Relaxed surfaces of Nb2BC (Cmcm)

Miller indices refer to the conventional cell with roughly a = 3.2 Å, b = 17.7 Å, c = 3.2 Å. A slab's termination, or an adsorbate's site, needn't be the most stable one. Unless it was free, the lattice is the bulk crystal's, which may come from another functional.

A (010) slab (4 B, 4 C and 8 Nb atoms), relaxed in r2SCAN+rVV10 with the first 8 atoms held:
16
Lattice="3.1388 0 0 0 3.2181 0 0 0 30.7919" pbc="T T F"
Nb 0.785 1.609 11.721
B 2.354 0 12.556
B 0.785 0 13.493
Nb 2.354 1.609 14.328
Nb 0.785 0 16.511
C 2.354 1.609 16.464
Nb 2.354 1.609 18.611
C 0.785 0 18.659
C 2.354 0 7.398
Nb 0.785 1.609 7.511
C 0.785 1.609 9.538
Nb 2.354 0 9.63
Nb 0.785 0 20.804
B 2.354 1.609 21.655
B 0.785 1.609 22.549
Nb 2.354 0 23.348

A (111) slab (10 B, 10 C and 20 Nb atoms), relaxed in r2SCAN+rVV10:
40
Lattice="4.4954 0 0 -1.1519 9.143 0 0 0 24.6998" pbc="T T F"
B 3.977 0.259 7.508
Nb 1.728 0.947 7.548
C 1.78 3.068 7.674
Nb 4.038 3.102 7.909
C -0.464 5.273 7.93
Nb 1.783 5.14 8.142
Nb -0.508 7.405 8.324
B 1.743 8.229 8.328
B 0.653 9.052 9.645
Nb 4.045 0.678 9.767
Nb 1.814 2.726 10.03
C 4.063 2.843 9.996
C 1.824 4.928 10.22
Nb -0.429 4.997 10.286
Nb 1.801 7.124 10.475
B -0.438 7.916 10.615
B 2.955 8.709 11.86
Nb 1.85 0.392 11.976
C 1.868 2.539 12.232
Nb 4.115 2.551 12.237
C -0.38 4.671 12.468
Nb 1.869 4.659 12.463
Nb -0.362 6.818 12.723
B 1.877 7.644 12.84
B 0.774 8.437 14.085
Nb 4.183 0.086 14.225
Nb 1.917 2.213 14.414
C 4.16 2.282 14.479
C 1.921 4.367 14.704
Nb -0.326 4.484 14.67
Nb 1.938 6.533 14.933
B -0.316 7.301 15.055
B 3.089 8.124 16.371
Nb 0.844 8.948 16.375
Nb 4.201 2.07 16.558
C 1.952 1.937 16.77
Nb 1.945 4.108 16.791
C -0.292 4.142 17.026
Nb -0.24 6.263 17.151
B 2.006 6.951 17.192

A (101) slab (20 B, 20 C and 40 Nb atoms), relaxed in r2SCAN+rVV10:
80
Lattice="4.4954 0 0 0 18.1474 0 0 0 24.8915" pbc="T T F"
C 2.834 3.438 7.345
C 0.587 5.636 7.345
B 0.632 0.637 7.495
Nb 2.882 1.321 7.451
Nb 0.635 7.752 7.451
B 2.88 8.436 7.495
Nb 0.578 3.502 7.579
Nb 2.826 5.572 7.579
B 3.959 9.51 8.443
C 1.668 12.492 8.384
C 3.916 14.729 8.384
B 1.711 17.712 8.443
Nb 1.713 10.325 8.539
Nb 3.961 16.897 8.539
Nb 3.913 12.595 8.606
Nb 1.665 14.626 8.606
B 2.805 0.539 9.658
Nb 0.567 1.313 9.691
Nb 2.805 3.379 9.719
C 0.553 3.496 9.673
C 2.8 5.577 9.673
Nb 0.557 5.695 9.719
Nb 2.814 7.761 9.691
B 0.558 8.535 9.658
Nb 3.899 10.349 10.708
C 3.871 12.559 10.7
C 1.624 14.662 10.7
Nb 1.652 16.873 10.708
B 1.644 9.551 10.753
Nb 1.628 12.471 10.759
Nb 3.876 14.75 10.759
B 3.892 17.67 10.753
B 0.502 0.466 11.896
Nb 2.762 1.303 11.916
Nb 0.5 3.478 11.933
C 2.748 3.466 11.93
C 0.501 5.608 11.93
Nb 2.748 5.596 11.933
Nb 0.515 7.771 11.916
B 2.749 8.607 11.896
B 3.826 9.54 12.995
Nb 1.565 10.377 12.975
C 1.579 12.539 12.961
Nb 3.827 12.552 12.958
Nb 1.58 14.669 12.958
C 3.827 14.682 12.961
Nb 3.813 16.844 12.975
B 1.578 17.681 12.995
B 2.683 0.477 14.138
Nb 2.699 3.397 14.133
Nb 0.451 5.676 14.133
B 0.435 8.597 14.138
Nb 0.428 1.275 14.184
C 0.456 3.485 14.191
C 2.704 5.589 14.191
Nb 2.676 7.799 14.184
B 1.522 9.612 15.233
Nb 3.761 10.386 15.2
Nb 1.522 12.452 15.173
C 3.775 12.57 15.219
C 1.527 14.651 15.219
Nb 3.77 14.769 15.173
Nb 1.513 16.835 15.2
B 3.77 17.609 15.233
Nb 0.414 3.521 16.286
Nb 2.662 5.552 16.286
B 0.368 0.436 16.448
Nb 2.614 1.251 16.352
Nb 0.367 7.823 16.352
B 2.616 8.638 16.448
C 2.659 3.418 16.507
C 0.411 5.656 16.507
Nb 3.749 12.576 17.313
Nb 1.502 14.645 17.313
B 3.695 9.711 17.396
Nb 1.445 10.395 17.44
Nb 3.693 16.826 17.44
B 1.448 17.51 17.396
C 1.493 12.511 17.547
C 3.741 14.71 17.547
